Relaxed surfaces of CuInTe2 (P-4m2)

Miller indices refer to the conventional cell with roughly a = 4.4 Å, c = 6.2 Å. A slab's termination, or an adsorbate's site, needn't be the most stable one. Unless it was free, the lattice is the bulk crystal's, which may come from another functional.

A (001) slab (6 Cu, 6 In and 12 Te atoms), relaxed in r2SCAN:
24
Lattice="6.245 0 0 0 6.245 0 0 0 33.0251" pbc="T T F"
Cu 0 0 8.46
Te 1.708 1.708 8.508
Te 4.537 4.537 8.508
In 3.122 0 10.279
In 0 3.122 10.279
Te 4.693 1.552 12.049
Te 1.552 4.693 12.049
Cu 0 0 13.415
Cu 3.122 3.122 13.383
Te 1.566 1.566 14.754
Te 4.679 4.679 14.754
In 3.122 0 16.513
In 0 3.122 16.513
Te 4.688 1.557 18.271
Te 1.557 4.688 18.271
Cu 0 0 19.642
Cu 3.122 3.122 19.61
Te 1.57 1.57 20.976
Te 4.675 4.675 20.976
In 3.122 0 22.746
In 0 3.122 22.746
Te 4.83 1.415 24.517
Te 1.415 4.83 24.517
Cu 3.122 3.122 24.565

A (001) slab (3 Cu, 3 In and 6 Te atoms), relaxed in r2SCAN with the first 6 atoms held:
12
Lattice="4.4159 0 0 0 4.4159 0 0 0 31.6701" pbc="T T F"
Te 2.208 0 12.043
Cu 0 0 13.398
Te 0 2.208 14.753
In 2.208 2.208 16.513
Te 2.208 0 18.272
Cu 0 0 19.627
Cu 0 0 7.489
Te 0 2.208 8.36
In 2.208 2.208 10.291
Te 0 2.208 20.95
In 2.208 2.208 22.771
Te 2.208 0 24.445

A (112) slab (7 Cu, 7 In and 14 Te atoms), relaxed in r2SCAN:
28
Lattice="6.245 0 0 0 8.82 0 0 0 27.8562" pbc="T T F"
Te 1.444 4.62 7.123
Te 1.581 8.741 7.143
In 2.685 2.355 7.933
Cu 2.724 6.624 7.928
Cu 0.233 4.38 9.378
Te 4.763 6.382 9.388
In 0.031 8.74 9.497
Te 4.83 2.358 9.703
Te 1.634 4.256 11.575
Cu 3.203 2.194 11.72
In 3.196 6.602 11.726
Te 1.626 0.128 11.844
Te 4.757 2.031 13.789
In 0.067 4.387 13.928
Cu 0.09 8.797 13.928
Te 4.757 6.742 14.067
Te 1.626 8.645 16.012
In 3.196 2.171 16.131
Cu 3.203 6.579 16.136
Te 1.634 4.517 16.281
Te 4.83 6.415 18.153
In 0.031 0.034 18.359
Te 4.763 2.391 18.468
Cu 0.233 4.393 18.478
Cu 2.724 2.149 19.928
In 2.685 6.418 19.923
Te 1.581 0.032 20.713
Te 1.444 4.153 20.733

A (113) slab (14 Cu, 14 In and 28 Te atoms), relaxed in r2SCAN with the first 18 atoms held:
56
Lattice="11.6744 0 0 -3.3406 12.0349 0 0 0 26.442" pbc="T T F"
In 9.16 5.783 11.492
In 7.49 11.801 11.492
Te 0.93 1.878 12.093
Te -0.741 7.896 12.093
Cu 3.323 0.922 12.357
Cu 1.653 6.94 12.357
Te 4.881 2.975 12.62
Te 3.211 8.993 12.62
In 7.49 2.079 13.221
In 5.819 8.096 13.221
Te 9.263 4.192 13.822
Te 7.593 10.209 13.822
Cu -0.018 3.236 14.085
Cu -1.688 9.253 14.085
Te 1.54 5.288 14.349
Te -0.13 11.306 14.349
In 4.149 4.392 14.95
In 2.479 10.41 14.95
Te 1.649 2.271 7.411
Te -0.093 8.082 7.404
Cu 0.589 0.243 8.182
Te 6.013 3.482 8.33
Te 4.237 9.544 8.274
In 2.319 7.662 8.595
In 4.067 1.657 8.688
Te 9.829 4.465 9.103
Te 8.161 10.224 9.22
Cu 6.177 8.582 9.45
Cu 8.084 2.696 9.506
In -0.834 9.412 9.698
In 0.684 3.545 9.799
Te 2.631 5.543 10.392
Te 0.947 11.534 10.412
Cu 5.023 4.475 10.491
Cu 3.372 10.518 10.502
Te 8.197 0.612 10.901
Te 6.503 6.603 10.927
Te 7.639 0.453 15.543
Te 6.005 6.47 15.515
Cu 6.67 11.434 15.94
Te -0.145 1.537 16.045
Cu 8.366 5.404 15.951
Te -1.778 7.539 16.036
In 2.553 0.841 16.631
In 0.839 6.618 16.752
Cu 6.652 2.296 16.929
Cu 5.266 8.332 17
Te 2.719 8.7 17.217
Te 4.25 2.922 17.337
In 10.652 3.508 17.831
In 9.024 9.502 17.781
Te 8.021 4.035 18.1
Te 6.436 10.159 18.178
Cu 1.036 10.093 18.263
Te 0.828 5.101 19.045
Te -0.908 11.296 19.035
